Relaxed point defects in ZrGe3 (Cmcm)

Each is one defect in a periodic cell, named by the atoms that it adds and removes. Nearby atoms may have rearranged, and its site needn't be the most stable one. Unless it was free, the lattice is the bulk crystal's, which may come from another functional.

One Zr vacancy (Ge54Zr17), relaxed in r2SCAN:
71
Lattice="-5.8023 -9.8873 0 0 -19.7746 0 0 0 11.5164" pbc="T T T"
Ge -3.985 -26.038 0.96
Ge -3.855 -23.538 0.96
Ge -1.925 -20.58 0.96
Zr -3.88 -18.126 0.96
Ge -1.817 -16.151 0.96
Ge -1.947 -13.651 0.96
Ge 0 -10.786 0.96
Ge -3.877 -10.692 0.96
Zr -1.922 -8.239 0.96
Ge 0 -6.169 0.96
Ge 0 -3.71 0.96
Ge -1.836 -18.865 2.826
Ge 0 -16.153 2.772
Ge -3.967 -8.977 2.826
Zr -3.882 -21.438 2.866
Ge -3.875 -16.06 2.881
Ge -3.859 -13.599 2.859
Ge 0 -13.642 2.897
Zr -1.92 -11.551 2.866
Ge 0 -9.042 2.881
Ge -1.928 -6.172 2.881
Ge -1.943 -3.712 2.859
Zr 0 -1.637 2.891
Ge -3.863 -25.953 4.808
Ge -3.877 -23.496 4.792
Ge -1.956 -20.602 4.776
Zr -3.868 -18.142 4.796
Zr 0 -18.132 4.812
Ge -1.94 -16.066 4.808
Ge -1.925 -13.609 4.792
Ge 0 -10.765 4.809
Ge -3.847 -10.715 4.776
Zr -1.934 -8.255 4.796
Ge 0 -6.171 4.753
Ge 0 -3.702 4.802
Zr -3.862 -21.428 6.718
Ge -1.952 -18.919 6.718
Ge -3.842 -16.061 6.718
Ge 0 -16.054 6.718
Ge -3.885 -13.596 6.718
Ge 0 -13.603 6.718
Zr -1.941 -11.541 6.718
Ge -3.851 -9.032 6.718
Ge 0 -8.995 6.718
Ge -1.96 -6.174 6.718
Ge -1.917 -3.709 6.718
Zr 0 -1.623 6.718
Ge -3.863 -25.953 8.628
Ge -3.877 -23.496 8.644
Zr -3.868 -18.142 8.64
Zr 0 -18.132 8.624
Ge -1.94 -16.066 8.628
Ge -1.925 -13.609 8.644
Ge 0 -10.765 8.626
Zr -1.934 -8.255 8.64
Ge 0 -3.702 8.634
Ge -1.956 -20.602 8.66
Ge -3.847 -10.715 8.66
Ge 0 -6.171 8.683
Ge 0 -13.642 10.539
Zr 0 -1.637 10.544
Zr -3.882 -21.438 10.569
Ge -1.836 -18.865 10.61
Ge -3.875 -16.06 10.555
Ge -3.859 -13.599 10.577
Zr -1.92 -11.551 10.569
Ge -3.967 -8.977 10.61
Ge 0 -9.042 10.555
Ge -1.928 -6.172 10.555
Ge -1.943 -3.712 10.577
Ge 0 -16.153 10.664

One Ge vacancy (Ge53Zr18), relaxed in r2SCAN:
71
Lattice="-5.8023 -9.8873 0 0 -19.7746 0 0 0 11.5164" pbc="T T T"
Ge -3.86 -25.906 0.96
Ge -3.867 -23.413 0.96
Ge -1.971 -20.613 0.96
Zr -3.836 -18.136 0.96
Zr 0 -18.092 0.96
Ge -1.943 -16.019 0.96
Ge -1.936 -13.526 0.96
Ge -3.831 -10.725 0.96
Zr -1.966 -8.248 0.96
Ge 0 -6.191 0.96
Ge 0 -3.731 0.96
Ge 0 -9.393 2.629
Zr -3.836 -21.385 2.943
Ge -1.924 -18.892 2.886
Ge -3.88 -16.071 2.875
Ge 0 -16.015 2.882
Ge -3.862 -13.601 2.863
Ge 0 -13.542 2.909
Zr -1.966 -11.498 2.943
Ge -3.878 -9.004 2.886
Ge -1.923 -6.183 2.875
Ge -1.94 -3.714 2.863
Zr 0 -1.648 2.873
Ge -3.855 -25.947 4.792
Ge -3.862 -23.484 4.804
Ge -1.923 -20.647 4.803
Zr -3.888 -18.147 4.786
Zr 0 -18.112 4.809
Ge -1.947 -16.06 4.792
Ge -1.941 -13.596 4.804
Ge -3.879 -10.76 4.803
Ge 0 -10.693 4.8
Zr -1.914 -8.259 4.786
Ge 0 -6.192 4.778
Ge 0 -3.723 4.798
Zr -3.875 -21.411 6.718
Ge -1.947 -18.885 6.718
Ge -3.87 -16.076 6.718
Ge 0 -16.048 6.718
Ge -3.872 -13.605 6.718
Ge 0 -13.593 6.718
Zr -1.927 -11.524 6.718
Ge -3.855 -8.997 6.718
Ge 0 -9.003 6.718
Ge -1.932 -6.188 6.718
Ge -1.93 -3.718 6.718
Zr 0 -1.645 6.718
Ge -3.855 -25.947 8.644
Ge -3.862 -23.484 8.632
Ge -1.923 -20.647 8.633
Zr 0 -18.112 8.627
Ge -1.947 -16.06 8.644
Ge -1.941 -13.596 8.632
Ge -3.879 -10.76 8.633
Ge 0 -10.693 8.636
Ge 0 -3.723 8.638
Zr -3.888 -18.147 8.65
Zr -1.914 -8.259 8.65
Ge 0 -6.192 8.658
Zr -3.836 -21.385 10.493
Ge -1.924 -18.892 10.55
Ge 0 -13.542 10.527
Zr -1.966 -11.498 10.493
Ge -3.878 -9.004 10.55
Ge -3.88 -16.071 10.561
Ge 0 -16.015 10.554
Ge -3.862 -13.601 10.573
Ge -1.923 -6.183 10.561
Ge -1.94 -3.714 10.573
Zr 0 -1.648 10.563
Ge 0 -9.393 10.807
